Relaxed point defects in Nb3AlC2 (P63/mmc)

Each is one defect in a periodic cell, named by the atoms that it adds and removes. Nearby atoms may have rearranged, and its site needn't be the most stable one. Unless it was free, the lattice is the bulk crystal's, which may come from another functional.

One interstitial Cu atom (Al18C36CuNb54), relaxed in PBEsol with the lattice free:
109
Lattice="4.6514 8.0565 0 4.6514 -8.0565 0 0 0 -19.1047" pbc="T T T"
Nb 4.653 -2.704 -19.093
Nb 3.101 -0.017 -19.093
Nb 6.204 -0.017 -19.093
Nb 1.549 2.666 -19.097
Nb 4.653 2.661 -19.068
Nb 7.756 2.666 -19.097
Nb 3.097 5.356 -19.068
Nb 6.208 5.356 -19.068
Nb 4.653 8.042 -19.097
C 4.653 -4.494 -17.78
C 3.106 -1.806 -17.771
C 6.199 -1.806 -17.771
C 1.551 0.878 -17.78
C 4.653 0.873 -17.771
C 7.754 0.878 -17.78
C 3.098 3.56 -17.768
C 6.207 3.56 -17.768
C 4.653 6.253 -17.768
Nb 4.653 -6.284 -16.557
Nb 4.653 -0.913 -16.554
Nb 3.105 -3.599 -16.55
Nb 6.2 -3.599 -16.55
Nb 1.552 -0.911 -16.55
Nb 7.753 -0.911 -16.55
Nb 3.1 1.77 -16.55
Nb 6.205 1.77 -16.55
Nb 4.653 4.458 -16.544
Al 4.653 -2.7 -14.32
Al 3.105 -0.019 -14.32
Al 6.2 -0.019 -14.32
Al 1.548 2.666 -14.32
Al 4.653 2.663 -14.32
Al 7.757 2.666 -14.32
Al 3.098 5.356 -14.32
Al 6.207 5.356 -14.32
Al 4.653 8.043 -14.32
Nb 4.653 -6.284 -12.083
Nb 3.105 -3.599 -12.09
Nb 6.2 -3.599 -12.09
Nb 1.552 -0.911 -12.09
Nb 4.653 -0.913 -12.086
Nb 7.753 -0.911 -12.09
Nb 3.1 1.77 -12.09
Nb 6.205 1.77 -12.09
Nb 4.653 4.458 -12.096
C 4.653 -4.494 -10.859
C 3.106 -1.806 -10.869
C 6.199 -1.806 -10.869
C 1.551 0.878 -10.859
C 4.653 0.873 -10.869
C 7.754 0.878 -10.859
C 3.098 3.56 -10.872
C 6.207 3.56 -10.872
C 4.653 6.254 -10.872
Nb 4.653 2.661 -9.571
Nb 3.097 5.356 -9.571
Nb 6.208 5.356 -9.571
Nb 4.653 -2.704 -9.547
Nb 3.101 -0.017 -9.547
Nb 6.204 -0.017 -9.547
Nb 1.549 2.666 -9.542
Nb 7.756 2.666 -9.542
Nb 4.653 8.042 -9.542
C 4.653 4.458 -8.286
C 4.653 -6.284 -8.221
C 3.11 -3.6 -8.234
C 6.195 -3.6 -8.234
C 1.554 -0.906 -8.234
C 4.653 -0.913 -8.221
C 7.751 -0.906 -8.234
C 3.097 1.767 -8.234
C 6.208 1.767 -8.234
Nb 3.127 3.577 -7.056
Nb 6.178 3.577 -7.056
Nb 4.653 6.219 -7.056
Nb 4.653 -4.503 -6.972
Nb 3.096 -1.812 -7.002
Nb 6.209 -1.812 -7.002
Nb 1.544 0.882 -6.972
Nb 4.653 0.885 -7.002
Nb 7.761 0.882 -6.972
Cu 4.653 -6.284 -4.767
Al 4.653 -2.657 -4.767
Al 3.142 -0.041 -4.767
Al 6.163 -0.041 -4.767
Al 4.653 2.684 -4.767
Al 1.922 2.881 -4.767
Al 7.383 2.881 -4.767
Al 3.116 5.345 -4.767
Al 6.189 5.345 -4.767
Al 4.653 7.611 -4.767
Nb 4.653 -4.503 -2.562
Nb 1.544 0.882 -2.562
Nb 7.761 0.882 -2.562
Nb 3.096 -1.812 -2.533
Nb 6.209 -1.812 -2.533
Nb 4.653 0.885 -2.533
Nb 3.127 3.577 -2.478
Nb 6.178 3.577 -2.478
Nb 4.653 6.219 -2.478
C 4.653 -6.284 -1.314
C 3.11 -3.6 -1.3
C 6.195 -3.6 -1.3
C 1.554 -0.906 -1.3
C 4.653 -0.913 -1.314
C 7.751 -0.906 -1.3
C 3.097 1.767 -1.3
C 6.208 1.767 -1.3
C 4.653 4.458 -1.248
